Relaxed structures from a DFT study of these cases:
- the reaction Sn(acac)3* + F* + Hacac(g) → Sn(acac)4* + HF(g) at a top Sn atom (originally bonded to 5 O and 1 F) on fluorinated rutile SnO2(110), with 9.3 F per nm²
- the reaction Sn(acac)4* → Sn vacancy + Sn(acac)4(g) at a top Sn atom (originally bonded to 5 O and 1 F) on fluorinated rutile SnO2(110), with 9.3 F per nm²
- the reaction Sn* + 4 F* → Sn vacancy + SnF4(g) at a top Sn atom (originally bonded to 5 O and 1 F) on fluorinated rutile SnO2(110), with 9.3 F per nm²
- the reaction Sn* + 4 F* + 4 Hacac(g) → Sn vacancy + Sn(acac)4(g) + 4 HF(g) at a top Sn atom (originally bonded to 5 O and 1 F) on fluorinated rutile SnO2(110), with 9.3 F per nm²
- the reaction Sn(acac)3* + F* + Sn(acac)2(g) → Sn(acac)4* + SnF(acac)(g) at a top Sn atom (originally bonded to 5 O and 1 F) on fluorinated rutile SnO2(110), with 9.3 F per nm²
- the reaction Sn* + 4 F* + 4 Sn(acac)2(g) → Sn vacancy + Sn(acac)4(g) + 4 SnF(acac)(g) at a top Sn atom (originally bonded to 5 O and 1 F) on fluorinated rutile SnO2(110), with 9.3 F per nm²
- a top Sn atom (originally bonded to 5 O and 1 F) carrying 3 acac (the surface has 3 F fewer) on fluorinated rutile SnO2(110), with 9.3 F per nm²
- a top Sn atom (originally bonded to 5 O and 1 F) carrying 4 acac (the surface has 4 F fewer) on fluorinated rutile SnO2(110), with 9.3 F per nm²

They can include metastable forms and reference structures, such as a clean host or a free molecule. Learned potentials proposed many of the starting structures, and made any amorphous part.

A slab (C20F20H28O92Sn48), relaxed in r2SCAN+rVV10 with the first 78 atoms held:
208
Lattice="11.7086 0 0 4.0184 10.9974 0 0 0 35" pbc="T T F"
F 2.622 1.834 6.001
F 5.241 3.667 6.001
F 7.865 5.499 6.001
F 10.487 7.33 6.001
F 13.108 9.16 6
F 4.019 10.996 6
F 7.162 0.92 6.77
F 9.783 2.751 6.77
F 12.404 4.586 6.769
F 3.317 6.419 6.77
F 5.939 8.251 6.77
F 8.559 10.085 6.769
Sn 11.705 0.003 7.896
Sn 2.618 1.837 7.897
Sn 5.239 3.67 7.898
Sn 7.86 5.502 7.898
Sn 10.481 7.336 7.897
Sn 13.102 9.168 7.897
O 9.626 0.187 8.003
O 4.697 1.655 8.011
O 12.247 2.02 8.004
O 7.318 3.487 8.01
O 3.159 3.853 8.006
O 9.939 5.321 8.011
O 5.781 5.686 8.006
O 12.56 7.154 8.012
O 8.402 7.519 8.005
O 3.473 8.987 8.01
O 11.023 9.352 8.005
O 6.094 10.82 8.011
Sn 5.851 0.004 8.1
Sn 8.472 1.837 8.101
Sn 11.093 3.67 8.098
Sn 13.714 5.503 8.1
Sn 4.627 7.336 8.1
Sn 7.248 9.169 8.099
O 7.161 0.921 9.353
O 9.782 2.755 9.352
O 12.402 4.587 9.352
O 3.316 6.42 9.352
O 5.937 8.254 9.352
O 8.558 10.087 9.352
O 11.704 0.006 9.982
O 2.617 1.838 9.983
O 5.239 3.671 9.983
O 7.86 5.503 9.983
O 10.481 7.336 9.983
O 13.102 9.17 9.983
Sn 1.308 0.92 11.277
Sn 3.929 2.753 11.277
Sn 6.55 4.586 11.278
Sn 9.171 6.419 11.278
Sn 11.792 8.252 11.277
Sn 14.413 10.085 11.277
O 9.217 0.772 11.363
Sn 7.162 0.921 11.416
O 5.106 1.071 11.364
O 11.839 2.604 11.364
Sn 9.783 2.753 11.415
O 7.727 2.903 11.363
O 2.751 4.437 11.364
Sn 12.404 4.586 11.414
O 10.348 4.736 11.364
O 5.373 6.27 11.362
Sn 3.317 6.42 11.415
O 12.969 6.569 11.362
O 7.994 8.103 11.363
Sn 5.938 8.252 11.415
O 3.882 8.402 11.363
O 10.614 9.936 11.362
Sn 8.559 10.085 11.415
O 6.503 10.235 11.362
O 11.706 0.004 12.594
O 2.618 1.837 12.595
O 5.239 3.671 12.595
O 7.86 5.504 12.595
O 10.482 7.336 12.595
O 13.102 9.169 12.594
O 7.141 0.922 13.4
O 3.321 6.408 13.435
O 9.772 2.731 13.451
O 12.394 4.564 13.452
O 5.959 8.281 13.451
O 8.574 10.11 13.472
Sn 2.613 1.843 14.642
Sn 5.251 3.669 14.649
Sn 10.488 7.33 14.631
Sn 15.722 10.986 14.642
O 9.665 0.133 14.703
O 4.651 1.707 14.716
Sn 8.422 1.803 14.747
O 12.261 1.978 14.708
O 7.299 3.554 14.705
O 3.18 3.831 14.702
O 9.918 5.34 14.668
Sn 7.867 5.518 14.658
Sn 13.697 5.486 14.725
O 5.806 5.669 14.702
O 12.559 7.174 14.678
Sn 4.646 7.35 14.701
O 8.427 7.495 14.686
O 3.444 9.001 14.698
Sn 13.089 9.172 14.659
O 11.051 9.301 14.687
O 6.069 10.854 14.72
Sn 5.889 0.036 14.816
Sn 11.078 3.658 14.753
Sn 7.275 9.187 14.78
O 7.183 0.933 16.013
O 9.77 2.722 16.015
O 3.327 6.414 15.98
O 12.405 4.573 16.096
O 5.909 8.264 16.07
O 8.559 10.115 16.083
O 2.554 1.894 16.723
O 5.237 3.724 16.734
O 10.541 7.256 16.662
O 4.016 10.938 16.734
O 7.894 5.58 16.751
O 13.098 9.111 16.778
Sn 3.358 6.374 17.946
Sn 1.281 0.919 17.967
Sn 3.96 2.722 17.972
Sn 9.669 2.666 18.006
Sn 6.618 4.573 17.98
Sn 11.798 8.136 18.016
O 8.015 8.158 18.023
F 10.604 9.815 17.96
Sn 14.37 10.106 18.031
O 5.368 6.227 18.14
Sn 9.232 6.476 18.065
Sn 5.964 8.262 18.138
Sn 8.557 10.181 18.14
O 11.785 2.54 18.164
O 2.812 4.409 18.173
Sn 12.372 4.534 18.191
O 10.303 4.665 18.174
O 13.07 6.524 18.178
O 3.827 8.368 18.196
O 6.474 10.276 18.154
O 4.946 1.095 18.267
O 7.797 3.085 18.383
O 9.429 0.772 18.461
F 2.488 1.904 19.332
F 5.235 3.726 19.329
O 10.55 7.317 19.3
F 7.79 5.692 19.353
F 13.069 9.128 19.358
F 4.152 10.876 19.357
H 6.294 0.846 19.937
F 12.463 4.52 20.125
F 5.95 8.157 20.068
O 8.792 9.808 20.148
H 7.722 2.44 20.441
C 6.596 0.17 20.73
C 9.813 10.043 20.915
H 9.313 1.91 21.081
H 4.113 8.535 21.172
C 8.236 1.947 21.26
H 2.628 6.676 21.291
H 12.722 7.403 21.377
H 6.029 9.913 21.408
C 7.72 0.565 21.462
H 10.252 8.088 21.485
H 1.463 0.577 21.745
C 13.624 7.168 21.951
C 3.618 9.006 22.009
C 9.969 9.02 21.986
H 8.111 2.511 22.187
C 5.59 10.567 22.158
O 12.341 10.77 22.281
H 11.908 3.542 22.441
H 8.994 8.847 22.446
C 14.176 8.427 22.543
C 4.25 10.089 22.616
H 13.329 6.479 22.742
H 10.72 9.284 22.721
H 10.468 4.389 22.947
H 6.25 10.651 23.025
H 5.706 2.491 23.131
C 11.339 3.848 23.323
O 10.116 1.861 23.437
O 13.533 8.88 23.558
O 15.463 10.725 23.616
H 11.947 4.514 23.932
C 10.885 2.639 24.081
Sn 13.398 10.954 24.069
C 5.673 2.343 24.215
O 7.82 1.418 24.46
H 4.64 2.172 24.51
C 6.567 1.194 24.568
H 6.051 3.257 24.675
H 8.965 10.887 25.049
C 10.04 10.978 24.986
H 10.394 7.832 25.26
O 12.099 9.864 25.339
C 11.311 2.438 25.404
C 10.825 9.897 25.391
H 11.966 3.186 25.826
O 10.199 0.383 25.922
C 10.186 8.661 25.942
H 9.111 8.766 26.067
C 10.971 1.367 26.222
H 10.65 8.41 26.897
C 11.521 1.29 27.613
H 0.437 0.398 27.694
H 12.106 2.167 27.878
H 10.698 1.166 28.318

A slab (C20F20H28O92Sn48), relaxed in r2SCAN+rVV10 with the first 78 atoms held:
208
Lattice="11.7086 0 0 4.0184 10.9974 0 0 0 35" pbc="T T F"
F 2.622 1.834 6.001
F 5.241 3.667 6.001
F 7.865 5.499 6.001
F 10.487 7.33 6.001
F 13.108 9.16 6
F 4.019 10.996 6
F 7.162 0.92 6.77
F 9.783 2.751 6.77
F 12.404 4.586 6.769
F 3.317 6.419 6.77
F 5.939 8.251 6.77
F 8.559 10.085 6.769
Sn 11.705 0.003 7.896
Sn 2.618 1.837 7.897
Sn 5.239 3.67 7.898
Sn 7.86 5.502 7.898
Sn 10.481 7.336 7.897
Sn 13.102 9.168 7.897
O 9.626 0.187 8.003
O 4.697 1.655 8.011
O 12.247 2.02 8.004
O 7.318 3.487 8.01
O 3.159 3.853 8.006
O 9.939 5.321 8.011
O 5.781 5.686 8.006
O 12.56 7.154 8.012
O 8.402 7.519 8.005
O 3.473 8.987 8.01
O 11.023 9.352 8.005
O 6.094 10.82 8.011
Sn 5.851 0.004 8.1
Sn 8.472 1.837 8.101
Sn 11.093 3.67 8.098
Sn 13.714 5.503 8.1
Sn 4.627 7.336 8.1
Sn 7.248 9.169 8.099
O 7.161 0.921 9.353
O 9.782 2.755 9.352
O 12.402 4.587 9.352
O 3.316 6.42 9.352
O 5.937 8.254 9.352
O 8.558 10.087 9.352
O 11.704 0.006 9.982
O 2.617 1.838 9.983
O 5.239 3.671 9.983
O 7.86 5.503 9.983
O 10.481 7.336 9.983
O 13.102 9.17 9.983
Sn 1.308 0.92 11.277
Sn 3.929 2.753 11.277
Sn 6.55 4.586 11.278
Sn 9.171 6.419 11.278
Sn 11.792 8.252 11.277
Sn 14.413 10.085 11.277
O 9.217 0.772 11.363
Sn 7.162 0.921 11.416
O 5.106 1.071 11.364
O 11.839 2.604 11.364
Sn 9.783 2.753 11.415
O 7.727 2.903 11.363
O 2.751 4.437 11.364
Sn 12.404 4.586 11.414
O 10.348 4.736 11.364
O 5.373 6.27 11.362
Sn 3.317 6.42 11.415
O 12.969 6.569 11.362
O 7.994 8.103 11.363
Sn 5.938 8.252 11.415
O 3.882 8.402 11.363
O 10.614 9.936 11.362
Sn 8.559 10.085 11.415
O 6.503 10.235 11.362
O 11.706 0.004 12.594
O 2.618 1.837 12.595
O 5.239 3.671 12.595
O 7.86 5.504 12.595
O 10.482 7.336 12.595
O 13.102 9.169 12.594
O 7.146 0.919 13.399
O 3.322 6.406 13.436
O 5.957 8.278 13.45
O 9.777 2.726 13.452
O 12.398 4.561 13.453
O 8.575 10.106 13.47
Sn 2.615 1.844 14.64
Sn 10.488 7.329 14.634
Sn 4.015 10.985 14.636
O 9.666 0.131 14.707
O 4.654 1.708 14.711
Sn 8.425 1.801 14.746
O 12.262 1.979 14.714
O 7.302 3.55 14.695
Sn 5.256 3.668 14.655
O 3.186 3.832 14.71
O 9.919 5.34 14.667
Sn 7.868 5.513 14.664
Sn 13.698 5.485 14.727
O 5.807 5.666 14.707
O 12.559 7.172 14.672
Sn 4.645 7.347 14.702
O 8.426 7.491 14.696
O 3.442 8.999 14.698
Sn 13.087 9.169 14.656
O 11.049 9.301 14.685
O 6.071 10.855 14.712
Sn 5.891 0.037 14.809
Sn 11.079 3.658 14.755
Sn 7.274 9.184 14.777
O 7.178 0.939 16.012
O 9.755 2.739 16.018
O 3.327 6.414 15.984
O 12.406 4.573 16.096
O 5.907 8.262 16.065
O 8.558 10.123 16.073
O 2.568 1.891 16.721
O 5.268 3.709 16.75
O 10.546 7.258 16.665
O 4.025 10.937 16.717
O 7.901 5.545 16.764
O 13.085 9.102 16.773
Sn 1.28 0.925 17.953
Sn 3.969 2.719 17.981
Sn 9.666 2.675 18.01
Sn 6.632 4.558 18.021
Sn 3.362 6.371 17.953
Sn 11.792 8.14 18.032
O 8.009 8.157 17.991
F 10.59 9.819 17.978
Sn 14.373 10.098 17.995
Sn 9.232 6.481 18.067
Sn 5.965 8.26 18.134
Sn 8.543 10.189 18.12
O 6.462 10.278 18.128
O 11.782 2.542 18.16
O 2.816 4.405 18.159
Sn 12.376 4.537 18.189
O 10.31 4.674 18.172
O 5.373 6.223 18.152
O 13.072 6.529 18.187
O 3.83 8.369 18.18
O 4.955 1.095 18.299
O 9.426 0.765 18.397
O 7.826 3.1 18.526
F 2.483 1.9 19.328
F 5.22 3.736 19.347
O 10.53 7.341 19.309
F 4.137 10.885 19.337
F 7.781 5.731 19.362
F 13.089 9.136 19.357
H 6.439 0.586 20.002
F 12.486 4.517 20.117
F 5.929 8.191 20.069
O 8.612 9.794 20.128
H 8.187 1.903 20.743
C 10.566 10.883 20.824
H 9.498 0.724 20.873
H 3.938 6.969 20.941
H 13.843 6.855 20.995
C 9.581 9.896 20.972
H 4.516 9.152 21.212
C 8.626 1.142 21.387
C 7.66 0.034 21.64
H 1.6 0.166 21.577
C 3.053 6.978 21.581
H 12.038 1.399 21.667
H 10.349 8.207 21.967
H 8.577 8.359 21.997
C 3.796 9.33 21.997
C 9.515 8.905 22.08
C 0.827 0.592 22.213
H 8.962 1.584 22.324
H 3.085 6.133 22.27
C 14.672 8.263 22.342
H 4.691 1.825 22.515
O 11.921 10.178 22.58
C 15.543 10.572 22.623
H 1.27 1.04 23.104
H 9.627 9.375 23.058
O 13.808 8.268 23.294
H 3.791 0.57 23.414
C 4.46 1.424 23.505
O 14.752 10.961 23.571
H 6.57 2.966 23.861
H 3.956 2.217 24.066
C 5.72 1.006 24.234
H 9.965 2.591 24.245
Sn 13.076 9.961 24.234
C 6.791 1.983 24.258
H 8.673 3.818 24.359
C 8.053 1.78 24.733
C 9.058 2.89 24.778
O 9.803 10.902 24.776
O 11.613 8.701 24.927
O 8.508 0.635 25.212
H 9.352 3.06 25.818
H 9.712 7.244 25.802
O 14.093 9.479 25.976
H 9.232 8.916 26.054
C 11.293 8.605 26.164
C 9.904 8.13 26.41
C 13.494 9.258 27.092
C 12.157 8.889 27.228
H 9.713 7.916 27.459
H 3.551 8.795 28.169
H 11.775 8.756 28.229
C 14.365 9.406 28.297
H 14.698 10.444 28.361
H 13.855 9.129 29.216
